Relaxed surfaces of SiTe (Fm-3m)

Miller indices refer to the conventional cell with roughly a = 5.7 Å. A slab's termination, or an adsorbate's site, needn't be the most stable one. Unless it was free, the lattice is the bulk crystal's, which may come from another functional.

A (100) slab (5 Si and 5 Te atoms), relaxed in r2SCAN+rVV10 with the first 2 atoms held:
10
Lattice="4.0707 0 0 0 4.0707 0 0 0 25.7737" pbc="T T F"
Si 0 0 12.887
Te 2.035 2.035 12.887
Te 2.035 2.035 7.116
Si 0 0 7.327
Si 2.035 2.035 9.885
Te 0 0 10
Te 0 0 15.774
Si 2.035 2.035 15.888
Si 0 0 18.447
Te 2.035 2.035 18.657

A (111) slab (10 Si and 10 Te atoms), relaxed in r2SCAN+rVV10:
20
Lattice="4.0707 0 0 0 7.0507 0 0 0 30.8786" pbc="T T F"
Si 0 6.995 7.381
Te 2.035 1.142 8.721
Te 0 4.682 8.731
Si 2.035 5.773 10.219
Si 0 2.304 10.665
Te 2.035 3.517 12.1
Te 0 7.025 12.128
Si 2.035 1.121 13.72
Si 0 4.684 13.843
Te 0 2.35 15.439
Te 2.035 5.876 15.439
Si 0 0.017 17.035
Si 2.035 3.579 17.158
Te 2.035 1.184 18.779
Te 0 4.726 18.751
Si 0 2.396 20.213
Si 2.035 5.978 20.66
Te 0 0.019 22.147
Te 2.035 3.559 22.158
Si 0 4.757 23.497

A (331) slab (12 Si and 12 Te atoms), relaxed in r2SCAN+rVV10 with the first 10 atoms held:
24
Lattice="4.0707 0 0 2.0354 8.8719 0 0 0 29.4482" pbc="T T F"
Si 4.071 0.934 11.752
Te 2.035 7.004 12.413
Si 2.035 4.202 13.073
Te 2.035 1.401 13.734
Si 4.071 7.471 14.394
Te 4.071 4.669 15.054
Si 4.071 1.868 15.715
Te 2.035 7.938 16.375
Si 2.035 5.136 17.035
Te 2.035 2.335 17.696
Te 4.071 2.838 7.245
Si 4.074 0.321 7.875
Te 2.038 5.973 8.441
Si 2.037 3.371 8.988
Te 2.039 0.406 9.724
Si 4.073 6.476 10.188
Te 4.072 3.677 11.204
Si 4.067 8.565 18.144
Te 4.072 5.589 19.279
Si 4.069 2.893 19.941
Te 2.036 8.817 20.3
Si 2.037 6.207 21.003
Te 2.033 3.012 21.807
Si 2.034 0.398 22.093

A (311) slab (9 Si and 9 Te atoms), relaxed in r2SCAN+rVV10 with the first 8 atoms held:
18
Lattice="4.0707 0 0 -2.0354 6.7505 0 0 0 29.0139" pbc="T T F"
Si 0 3.682 11.469
Te 2.035 5.523 12.337
Si 2.035 0.614 13.205
Te 0 2.455 14.073
Si 2.035 4.296 14.941
Te 0 6.137 15.809
Si 0 1.227 16.677
Te 2.035 3.068 17.545
Te 0 1.105 7.27
Si 2.035 2.681 8.067
Te 0 4.907 8.976
Si 2.035 6.571 9.623
Te 2.035 1.899 10.685
Si 0 4.862 18.362
Te 0 0.077 19.323
Si 2.035 1.856 19.988
Te 0 3.907 21.154
Si 2.035 5.593 21.753
